Relaxed structures: amorphous Si24Ge15Sb10Se51

A learned potential made each cell by melting and quenching, and DFT then relaxed it at 0 K.

A cell of the glass, with its volume free (15 Ge, 10 Sb, 51 Se and 24 Si atoms), relaxed in r2SCAN+rVV10:
100
Lattice="14.2564 0 0 0 14.2564 0 0 0 14.2564" pbc="T T T"
Se 14.081 12.962 0.185
Se 12.923 4.157 0.271
Se 8.654 10.463 0.271
Se 9.834 6.931 0.728
Se 5.901 2.553 0.778
Si 10.434 9.13 0.843
Ge 7.031 0.521 0.852
Si 12.657 0.275 1.087
Se 2.428 3.817 1.116
Si 5.207 8.372 1.211
Sb 6.142 5.912 1.503
Ge 4.07 12.315 1.593
Se 3.045 0.238 1.716
Sb 1.243 9.874 1.704
Si 7.262 9.378 1.79
Se 10.886 13.332 1.891
Se 9.811 2.801 2.124
Si 0.996 13.618 2.06
Si 8.23 7.3 2.354
Se 13.998 1.162 2.707
Sb 2.425 5.906 2.685
Se 3.492 8.69 2.838
Se 11.197 9.671 2.949
Si 9.693 0.686 2.996
Se 7.564 14.116 3.049
Se 12.416 6.005 3.129
Se 1.122 11.808 3.491
Se 4.734 5.259 3.597
Se 6.918 10.661 3.587
Ge 4.521 11.041 3.82
Si 11.147 7.69 4.117
Se 8.994 6.982 4.489
Se 1.011 3.946 4.909
Se 10.5 0.956 5.138
Si 13.428 5.331 5.073
Se 8.68 12.083 5.912
Se 3.434 0.162 6.097
Se 13.891 0.448 6.249
Se 12.037 3.911 6.241
Se 14.133 7.163 6.214
Si 12.059 8.21 6.244
Ge 4.553 12.234 6.243
Si 13.993 2.756 6.438
Se 12.455 10.458 6.394
Se 6.926 1.036 6.546
Si 8.962 14.245 6.532
Se 6.578 9.513 6.719
Se 5.221 6.337 6.765
Se 8.428 4.417 7.17
Si 6.771 11.794 7.215
Se 2.849 8.965 7.336
Si 1.573 14.137 7.356
Si 4.977 8.335 7.839
Se 10.878 7.334 7.947
Si 3.286 11.118 8.044
Se 1.148 11.995 7.966
Si 7.494 2.572 8.129
Si 6.636 5.322 8.232
Ge 11.335 10.628 8.506
Ge 0.178 2.987 8.753
Ge 9.268 9.123 8.792
Si 9.371 14.098 8.826
Se 5.565 3.416 9
Se 2.553 5.599 9.203
Se 1.689 1.141 9.331
Ge 0.237 7.917 9.469
Sb 11.718 13.142 9.47
Se 12.346 2.393 9.696
Sb 7.647 12.269 9.66
Se 8.861 1.839 9.813
Se 7.447 6.614 9.905
Sb 5.276 13.855 9.906
Ge 5.425 7.901 10.14
Se 13.064 10.054 10.197
Si 0.753 4.705 10.287
Ge 4.007 11.507 10.383
Se 13.339 6.089 10.759
Ge 13.638 0.653 10.851
Ge 3.839 6.289 11.102
Se 9.712 8.673 11.24
Se 1.635 9.152 11.207
Sb 5.887 9.981 11.675
Si 11.352 10.085 11.742
Se 10.809 12.342 11.798
Se 1.422 3.347 12.031
Ge 2.237 12.477 11.973
Sb 6.487 2.913 12.475
Sb 4.244 0.108 12.551
Si 2.531 7.629 12.568
Se 4.85 4.935 12.764
Se 8.818 4.178 12.993
Sb 12.222 1.954 13.375
Se 8.732 0.474 13.46
Ge 4.146 9.111 13.5
Se 12.262 9.577 13.792
Si 0.851 4.519 13.924
Se 0.831 6.837 13.933
Si 9.755 2.434 14.078
Ge 2.801 11.097 14.072
Se 5.833 12.891 14.153

A cell of the glass, with its volume free (15 Ge, 10 Sb, 51 Se and 24 Si atoms), relaxed in r2SCAN+rVV10:
100
Lattice="14.3826 0 0 0 14.3826 0 0 0 14.3826" pbc="T T T"
Sb 12.052 0.774 0.239
Si 14.111 7.69 0.326
Ge 4.691 7.114 0.393
Se 12.487 10.966 0.547
Ge 9.214 5.233 0.563
Si 0.866 5.625 0.567
Se 9.394 9.083 0.562
Se 1.031 12.741 0.588
Si 3.305 12.47 0.846
Si 3.687 3.429 1.086
Ge 6.724 5.522 1.069
Se 1.352 9.047 1.179
Se 5.897 3.27 1.513
Se 14.015 3.991 1.513
Si 0.121 10.933 1.608
Si 11.267 9.45 1.746
Se 2.919 5.584 1.771
Se 12.41 7.428 1.974
Se 8.54 0.733 2.083
Si 10.543 1.906 2.106
Se 2.69 1.785 2.248
Se 10.227 4.132 2.486
Se 4.933 8.597 2.471
Se 3.707 12.514 3.08
Sb 4.862 0.463 3.209
Se 7.431 6.069 3.393
Ge 7.311 8.593 3.515
Se 13.977 0.959 3.567
Se 10.664 10.149 3.806
Se 0.078 11.254 3.877
Si 11.747 1.258 3.999
Si 8.768 14.367 4.23
Sb 4.825 6.596 4.26
Se 7.415 12.539 4.437
Se 0.685 4.634 4.49
Se 10.925 13.595 4.471
Si 12.724 10.123 4.836
Si 14.028 2.673 5.06
Se 2.536 8.055 5.408
Se 11.847 2.867 5.636
Ge 4.129 1.165 5.799
Se 8.334 1.597 5.801
Se 13.019 8.043 5.761
Se 6.278 7.982 5.935
Si 1.623 4.262 6.534
Se 3.381 13.281 6.475
Ge 4.355 9.485 6.671
Se 12.608 11.386 6.737
Ge 6.324 0.579 6.849
Se 3.857 4.802 6.778
Si 7.45 12.813 6.761
Se 0.958 2.123 6.864
Si 2.693 6.772 7.291
Si 12.275 9.288 7.552
Se 10.042 8.806 7.811
Se 6.861 10.842 7.846
Sb 9.825 13.083 7.777
Se 0.783 5.767 8.027
Si 9.068 10.738 8.636
Se 7.177 5.501 8.749
Se 3.627 8.118 8.838
Se 0.193 13.559 8.77
Sb 2.885 13.675 8.965
Ge 6.788 1.326 9.197
Sb 10.373 3.473 9.16
Se 13.781 8.747 9.183
Sb 3.088 2.094 9.35
Si 7.832 3.462 9.666
Ge 8.616 14.164 9.902
Ge 0.296 1.492 10.079
Sb 10.971 0.995 10.521
Ge 4.225 6.058 10.475
Se 5.064 1.234 10.851
Sb 13.158 6.13 10.945
Se 9.003 10.441 10.903
Se 5.553 11.879 10.895
Si 0.063 12.759 10.941
Si 7.441 6.07 10.969
Se 12.392 11.77 11.139
Si 10.774 5.06 11.204
Si 13.762 9.899 11.237
Se 1.43 10.982 11.327
Si 7.778 12.334 11.303
Se 9.501 7.009 11.352
Se 5.903 7.531 11.671
Se 7.271 3.968 11.876
Se 2.227 6.815 11.87
Se 14.149 3.796 12.045
Se 0.519 0.185 12.192
Ge 12.782 8.173 12.703
Si 1.678 4.905 12.927
Sb 9.722 1.35 13.054
Si 5.412 12.327 13.121
Se 3.351 3.376 13.163
Ge 10.341 3.896 13.228
Se 7.645 12.584 13.583
Se 4.22 14.114 13.927
Ge 12.65 3.305 14.035
Ge 10.72 7.106 14.148
Se 4.238 10.656 14.138

A cell of the glass, with its volume free (15 Ge, 10 Sb, 51 Se and 24 Si atoms), relaxed in r2SCAN+rVV10:
100
Lattice="14.1868 0 0 0 14.1868 0 0 0 14.1868" pbc="T T T"
Ge 8.004 3.448 0.044
Ge 8.188 7.359 0.288
Se 4.058 9.904 0.323
Sb 12.621 9.181 0.435
Sb 3.338 14.001 0.621
Se 7.329 13.393 1.115
Ge 12.124 2.699 1.446
Sb 10.597 10.915 1.377
Si 11.849 13.196 1.449
Se 7.398 9.282 1.487
Si 3.101 11.592 1.504
Si 10.467 0.924 1.575
Ge 8.536 5.267 1.643
Se 0.9 10.936 1.606
Se 0.315 2.053 1.807
Se 4.923 6.577 1.823
Si 5.2 8.826 1.998
Si 5.454 0.027 2.15
Ge 10.809 6.18 2.086
Se 1.453 5.517 2.353
Se 5.237 2.034 3.091
Ge 11.539 4.199 3.263
Si 3.297 6.3 3.435
Se 13.017 13.521 3.392
Si 0.271 11.752 3.633
Se 9.473 1.034 3.654
Ge 1.042 3.603 3.729
Se 7.626 4.518 3.704
Si 3.713 11.629 3.747
Se 5.736 12.635 3.845
Se 9.993 7.72 3.923
Ge 9.138 10.228 3.853
Si 4.451 9.474 4.143
Si 9.513 3.3 4.16
Se 2.551 8.271 4.334
Se 13.534 9.854 4.549
Se 1.986 12.637 4.899
Se 4.205 5.007 5.032
Ge 13.161 4.043 5.055
Se 10.448 11.817 5.238
Ge 4.624 1.123 5.427
Ge 2.853 3.038 5.44
Se 6.273 9.227 5.525
Se 13.353 6.414 5.604
Si 11.173 7.011 5.833
Si 12.056 10.572 6.17
Se 12.646 0.808 6.404
Se 9.843 3.263 6.444
Se 6.477 2.46 6.521
Se 7.429 6.091 6.514
Si 9.61 5.504 6.863
Se 8.032 13.183 6.965
Se 11.183 8.761 7.286
Ge 12.818 3.102 7.353
Ge 1.264 3.242 7.43
Se 4.037 7.392 7.7
Si 5.502 9.127 7.706
Se 13.039 11.663 7.934
Si 7.028 0.813 7.972
Se 4.671 11.209 8.097
Si 11.95 13.71 8.13
Se 1.69 1.054 8.485
Si 9.607 13.474 8.597
Si 7.581 6.539 8.732
Se 5.013 0.171 8.835
Se 9.749 5.88 9.138
Se 0.864 8.27 9.053
Se 7.315 8.796 9.067
Se 8.729 1.23 9.513
Ge 1.637 4.338 9.707
Si 3.011 7.835 9.696
Se 6.128 5.083 9.828
Se 9.451 11.515 9.862
Se 13.003 0.39 9.994
Se 13.516 4.932 10.248
Si 2.259 2.128 10.417
Si 4.346 11.287 10.387
Si 13.987 7.122 10.741
Sb 4.879 1.746 10.851
Se 11.996 8.234 10.883
Se 2.548 12.557 11.003
Se 4.083 9.177 11.163
Sb 3.059 5.892 11.395
Si 10.79 11.782 11.717
Se 5.992 12.094 11.745
Sb 11.406 0.102 12.036
Si 6.969 5.198 11.968
Sb 13.043 10.379 12.001
Se 9.031 4.244 12.166
Se 1.144 1.328 12.293
Ge 4.268 13.695 12.282
Se 6.886 7.415 12.478
Se 1.062 7.091 12.646
Se 12.386 3.607 13.44
Se 9.247 11.264 13.365
Se 5.75 3.98 13.491
Sb 0.791 3.507 13.695
Sb 8.658 0.858 13.823
Sb 10.837 7.122 13.794
Se 13.205 13.335 13.777

A cell of the glass, with its volume free (15 Ge, 10 Sb, 51 Se and 24 Si atoms), relaxed in r2SCAN+rVV10:
100
Lattice="14.1207 0 0 0 14.1207 0 0 0 14.1207" pbc="T T T"
Sb 2.252 11.84 0.042
Se 1.231 5.425 0.186
Si 1.895 7.621 0.152
Se 3.075 1.573 0.281
Se 5.774 4.393 0.413
Se 13.733 2.515 0.628
Ge 7.5 7.868 0.712
Se 9.133 9.669 0.665
Sb 11.463 12.912 0.824
Sb 9.472 2.964 1.124
Ge 11.706 1.434 1.224
Se 11.608 6.315 1.255
Si 3.94 8.074 1.288
Se 0.302 8.611 1.433
Si 13.875 6.393 1.642
Se 1.137 13.036 2.147
Si 2.705 0.522 2.309
Sb 7.67 1.043 2.27
Se 3.725 9.973 2.586
Sb 9.254 12.752 2.623
Sb 4.46 5.948 2.809
Ge 6.973 6.96 2.982
Se 4.618 13.896 3.381
Se 12.438 1.092 3.508
Se 0.424 5.4 3.547
Ge 11.065 7.075 3.474
Se 9.983 3.731 3.571
Se 2.107 2.154 3.799
Se 12.899 10.598 3.882
Ge 8.986 5.87 3.991
Sb 10.451 9.663 3.963
Si 10.599 0.043 4.335
Se 6.989 8.956 4.357
Si 4.729 9.273 4.515
Si 4.112 1.551 4.713
Se 5.542 3.381 4.909
Ge 12.811 6.186 4.982
Sb 8.534 1.493 5.072
Se 3.678 7.282 5.078
Ge 0.034 8.167 5.708
Se 4.193 11.033 5.836
Se 12.428 4.026 5.943
Se 7.533 13.162 5.85
Si 12.906 11.485 5.986
Se 8.331 5.79 6.316
Si 11.29 13.145 6.304
Se 0.828 12.398 6.355
Si 10.477 8.986 6.517
Se 4.109 0.96 6.895
Si 4.971 3.083 7.137
Ge 5.099 6.604 7.237
Si 9.216 12.562 7.23
Se 12.584 9.512 7.334
Si 10.103 6.806 7.408
Se 12.292 0.729 7.464
Ge 1.761 9.258 7.597
Se 8.951 10.276 7.731
Se 3.547 4.693 7.843
Si 11.66 5.096 7.75
Se 0.858 6.849 7.782
Si 0.029 13.687 8.167
Sb 4.985 10.672 8.33
Se 6.835 3 8.457
Se 3.872 8.318 8.76
Se 10.584 3.547 9.034
Si 13.278 6.059 9.093
Sb 1.499 1.403 9.173
Se 9.087 13.435 9.328
Se 9.671 7.314 9.641
Ge 0.808 10.441 9.639
Se 13.193 12.137 9.586
Ge 2.925 11.71 9.862
Se 0.16 4.221 10.01
Ge 9.991 11.352 10.236
Si 6.006 3.728 10.462
Se 5.651 13.85 10.644
Ge 3.061 14.038 10.638
Si 12.184 3.556 10.694
Si 11.77 6.965 10.667
Se 5.923 5.976 10.925
Se 4.112 2.889 11.383
Se 7.595 10.453 11.366
Se 12.243 1.5 11.61
Se 4.047 10.575 11.698
Se 7.841 3.192 11.799
Si 0.183 9.525 11.752
Si 5.827 11.982 11.849
Se 1.884 8.041 12.013
Se 12.106 8.822 11.971
Se 11.612 5.223 12.182
Si 0.289 2.013 12.531
Ge 1.831 0.054 12.811
Si 7.015 5.123 12.772
Se 9.85 12.809 12.821
Se 14.025 11.303 13.148
Ge 5.513 2.016 13.313
Se 8.736 6.479 13.365
Si 8.268 11.257 13.423
Se 5.467 8.367 13.73
Se 6.34 12.278 14.094

A cell of the glass, with its volume free (15 Ge, 10 Sb, 51 Se and 24 Si atoms), relaxed in r2SCAN+rVV10:
100
Lattice="14.2259 0 0 0 14.2259 0 0 0 14.2259" pbc="T T T"
Sb 4.799 9.2 0.126
Ge 2.722 5.177 0.409
Se 5.575 1.798 0.706
Se 10.115 3.707 0.671
Si 0.137 8.063 0.692
Se 12.949 13.95 0.688
Sb 1.298 2.927 0.813
Si 11.031 12.721 0.867
Si 12.279 3.522 1.38
Se 12.471 7.202 1.537
Se 3.451 13.41 1.556
Se 9.234 13.934 1.575
Se 11.178 10.771 2.105
Se 1.467 9.148 2.241
Sb 8.111 9.595 2.335
Ge 12.447 1.36 2.369
Se 7.135 5.038 2.42
Se 3.609 5.974 2.493
Si 4.551 0.922 2.577
Si 9.207 4.164 2.718
Ge 12.669 5.297 3.006
Si 10.377 0.692 3.315
Si 2.014 7.265 3.431
Se 5.927 8.481 3.441
Se 3.275 2.554 3.548
Se 7.323 11.742 3.686
Se 14.101 12.006 3.702
Se 10.477 5.696 3.897
Se 14.011 1.35 4.16
Se 9.136 2.363 4.212
Se 5.892 0.428 4.354
Se 3.604 11.472 4.42
Si 5.68 10.444 4.521
Ge 0.147 6.252 4.572
Si 13.215 13.639 5.05
Se 10.894 13.524 5.085
Si 0.084 10.344 5.242
Si 4.59 2.046 5.362
Se 3.164 7.837 5.361
Sb 12.754 8.266 5.479
Si 2.356 9.957 5.592
Se 8.302 7.457 5.775
Se 5.914 3.827 5.926
Sb 0.95 4.28 6.242
Se 5.743 10.248 6.831
Se 3.112 1.326 6.875
Si 7.735 9.264 7.042
Se 9.557 10.617 6.96
Se 14.099 13.603 7.18
Se 12.896 4.902 7.361
Si 0.105 11.335 7.359
Se 9.461 4.682 7.703
Si 9.27 6.926 7.793
Se 2.231 10.415 7.894
Sb 2.823 5.653 8.066
Ge 13.137 8.273 8.179
Ge 4.635 0.11 8.433
Se 8.381 1.633 8.44
Sb 5.592 4.598 8.385
Se 12.999 10.578 9.005
Se 7.589 8.119 9.115
Si 9.301 11.408 9.108
Si 10.953 7.867 9.169
Se 0.767 2.393 9.29
Si 13.345 3.936 9.371
Se 10.819 13.07 9.437
Sb 1.281 7.835 9.499
Se 7.35 12.458 9.541
Ge 4.996 2.287 9.765
Se 2.642 13.674 9.805
Si 10.098 4.486 9.913
Si 8.857 14.157 9.859
Si 2.039 4.187 10.085
Se 11.591 2.8 10.285
Ge 9.373 9.37 10.382
Se 4.755 10.483 10.432
Ge 7.355 2.364 10.529
Se 0.176 5.483 10.801
Se 11.123 6.304 10.834
Se 8.225 4.517 11.141
Si 3.708 12.316 11.275
Se 4.963 6.475 11.502
Ge 3.588 3.146 11.624
Se 8.668 0.865 11.916
Ge 3.226 9.376 12.047
Se 5.391 13.515 12.341
Ge 8.182 9.014 12.629
Sb 2.003 1.327 12.723
Se 2.143 11.564 12.705
Se 10.681 11.775 13.026
Ge 4.713 4.729 13.18
Ge 6.392 7.333 13.274
Se 1.527 6.935 13.512
Se 13.511 9.662 13.5
Se 13.446 3.756 13.706
Si 4.104 0.35 13.895
Se 10.026 8.062 13.893
Ge 7.147 4.994 14.108
Si 11.323 9.9 14.209
Sb 7.078 10.951 14.156

A cell of the glass, with its volume free (15 Ge, 10 Sb, 51 Se and 24 Si atoms), relaxed in r2SCAN+rVV10:
100
Lattice="14.1744 0 0 0 14.1744 0 0 0 14.1744" pbc="T T T"
Ge 2.486 10.293 0.297
Se 4.882 10.436 0.306
Se 7.136 0.101 0.39
Se 9.391 10.521 0.679
Se 3.387 0.567 0.806
Ge 1.247 8.179 0.899
Si 13.66 11.608 1.181
Se 11.305 2.625 1.399
Si 10.632 4.85 1.385
Sb 10.698 8.303 1.444
Ge 13.236 9.27 1.379
Se 5.737 6.979 1.649
Se 1.631 11.881 1.94
Se 8.422 4.302 1.983
Si 5.258 9.142 2.17
Ge 8.118 7.367 2.548
Se 12.28 12.839 2.519
Si 6.9 0.365 2.61
Se 11.943 5.921 2.892
Si 9.656 2.644 3.028
Sb 3.848 5.29 3.008
Se 7.307 9.83 3.065
Se 5.508 2.02 3.354
Sb 1.807 7.307 3.353
Se 5.577 12.712 3.441
Se 8.977 0.464 3.509
Se 13.232 9.309 3.816
Se 1.875 3.523 3.924
Sb 3.412 9.623 3.911
Si 12.261 11.332 4.231
Ge 12.925 3.993 4.296
Si 4.882 0.326 4.778
Se 2.644 0.03 5.047
Se 10.33 3.462 5.042
Se 10.128 10.909 5.033
Sb 8.78 6.923 5.179
Si 4.637 5.955 5.447
Sb 6.969 4.796 5.585
Si 2.288 2.212 5.696
Ge 4.76 8.318 5.776
Sb 7.215 9.321 5.751
Se 13.411 5.805 5.902
Ge 5.599 11.847 5.963
Se 13.077 12.221 6.19
Se 1.425 9.389 6.55
Se 6.161 14.134 6.643
Ge 9.318 1.915 6.967
Se 0.432 2.289 7.008
Si 11.403 10.849 6.95
Se 4.056 2.766 7.053
Si 3.282 4.942 7.08
Ge 0.803 4.668 7.216
Se 12.091 8.714 7.43
Si 3.416 9.039 7.622
Se 11.522 2.486 7.95
Ge 8.119 4.016 7.919
Si 14.164 9.122 8.326
Se 9.8 5.674 8.426
Se 10.261 11.727 8.716
Se 7.523 8.893 8.839
Se 4.135 5.581 9.108
Sb 4.442 10.799 9.307
Se 14.115 5.257 9.436
Si 3.116 7.597 9.401
Se 14.071 11.133 9.408
Se 2.21 14.046 9.359
Si 0.802 7.363 9.718
Si 8.637 7.007 9.785
Se 8.969 0.632 9.888
Si 9.224 10.051 9.902
Si 10.991 1.696 9.958
Ge 2.106 11.738 10.126
Sb 6.663 3.784 10.155
Se 12.759 0.258 10.256
Se 10.301 8.241 10.779
Se 4.23 8.804 11.002
Si 2.978 0.826 11.259
Se 2.623 3.077 11.262
Se 7.232 6.058 11.282
Se 8.321 11.365 11.535
Se 5.184 0.256 11.623
Se 10.851 3.262 11.607
Ge 0.05 3.226 11.77
Se 0.165 8.034 11.792
Sb 8.423 2.283 11.854
Se 12.005 10.415 12.224
Si 12.668 13.95 12.467
Ge 1.675 11.658 12.567
Se 3.416 6.144 12.831
Si 10.155 11.52 12.972
Si 13.531 11.91 13.037
Ge 2.002 14.036 13.18
Si 1.252 6.619 13.253
Se 10.575 13.787 13.399
Se 14.118 1.167 13.673
Si 5.242 1.166 13.756
Se 5.622 3.377 13.797
Ge 3.117 3.826 13.806
Se 0.049 4.779 13.776
Se 10.507 6.32 13.815
